Crystal record: Hf3PdO (Cmcm)

Hf3PdO was built from Hf3NiN (Cmcm; itself a constructed crystal) by replacing N by C, then replacing C by O, then replacing Ni by Pd.

We optimised the atoms and lattice with plane-wave r2SCAN, keeping the symmetry. For comparison we relaxed it with the hybrid HSE06, PBEsol and the machine-learned potential PET-OMat-S.

Computing times, on virtual CPUs of a shared AMD EPYC server
Method | k-points | One run
r2SCAN | 11×11×4 | 88 s on 2 CPUs
PBEsol | 11×11×4 | 1.7 min on 1 CPU
r2SCAN+rVV10 | 11×11×4 | 51 s on 2 CPUs
HISS | 10×10×4 | 57 s on 16 CPUs
HSE06 | 10×10×4 | 57 s on 16 CPUs
PET-OMat-S | n/a | under 1 s on 1 CPU
PBEsol+DMFT (w2dynamics) | 12×12×4 | not given
One run is the wall time to compute the 10-atom cell from scratch, at fixed geometry with those k-points, plus any analysis of its bands, orbitals and charges, which differs between methods. DMFT's k-points and times are for primitive cells, which can have fewer atoms, and one run covers its bands and all the iterations of its loop.

HSE06 tends to make a metal's bands too wide and its moments too large, so a GGA is often nearer to measurement. The density of states is a broadened average over interpolated bands, and can be 20% or more from the value at the Fermi level itself.

Property | r2SCAN | HSE06 | PBEsol | PET-OMat-S
Formation energy (eV/atom) | −1.413 | −1.392 | −1.387 | n/a
Volume per atom (Å³) | 16.41 | 16.48 | 16.07 | 16.62
Bulk modulus (GPa) | n/a | n/a | n/a | 160
Density of states at E_F (states/eV per atom) | 0.52 | 0.40 | 0.53 | n/a
Highest phonon at Γ (cm⁻¹) | n/a | n/a | 435 | 405

It has no band gap in r2SCAN, and the states at the Fermi level are mainly Hf d. It has none in HISS or HSE06 either. Dynamical mean-field theory (PBEsol+DMFT in w2dynamics; U = 5.2 eV and J = 0.7 eV on Pd d; a static U of 8 eV on O p) describes the paramagnet at 600 K. Such results depend on U and J, and some true Mott insulators stay metals. The paramagnet is a Fermi liquid. It has a mass enhancement of 1.0 and no large unscreened d moment.

At 0 K, PBEsol finds no imaginary vibration at the zone centre.

data_Hf3PdO
_symmetry_space_group_name_H-M 'Cmcm'
_symmetry_Int_Tables_number 63
_cell_length_a 3.333
_cell_length_b 11.06
_cell_length_c 8.901
_cell_angle_alpha 90
_cell_angle_beta 90
_cell_angle_gamma 90
loop_
_atom_site_label
_atom_site_fract_x
_atom_site_fract_y
_atom_site_fract_z
O1 0 0 0
Pd1 0 0.2437 0.25
Hf1 0 0.0542 0.75
Hf2 0 0.6319 0.0517